Relaxed surfaces of NC2Ti3 (P-3m1)

Miller indices refer to the conventional cell with roughly a = 3.0 Å, c = 7.4 Å. A slab's termination, or an adsorbate's site, needn't be the most stable one. Unless it was free, the lattice is the bulk crystal's, which may come from another functional.

A (10-12) slab (10 C, 5 N and 15 Ti atoms), relaxed in r2SCAN:
30
Lattice="3.0358 0 0 0 9.1193 0 0 0 23.3242" pbc="T T F"
C 1.518 1.511 7.315
Ti 0 3.04 7.445
C 1.518 4.599 7.363
N 1.518 7.593 7.398
Ti 0 0.005 7.462
Ti 0 6.079 7.517
Ti 1.518 1.53 9.544
C 0 3.064 9.506
N 0 6.087 9.486
C 0 9.11 9.483
Ti 1.518 4.527 9.557
Ti 1.518 7.641 9.559
Ti 0 0.012 11.662
C 1.518 1.552 11.667
Ti 0 3.03 11.662
N 1.518 4.572 11.662
Ti 0 6.114 11.662
C 1.518 7.591 11.657
C 0 0.033 13.841
Ti 1.518 1.502 13.765
N 0 3.057 13.838
Ti 1.518 4.616 13.767
C 0 6.08 13.819
Ti 1.518 7.614 13.78
Ti 0 3.064 15.807
Ti 0 0.019 15.862
N 1.518 1.55 15.926
Ti 0 6.104 15.88
C 1.518 4.544 15.961
C 1.518 7.632 16.009
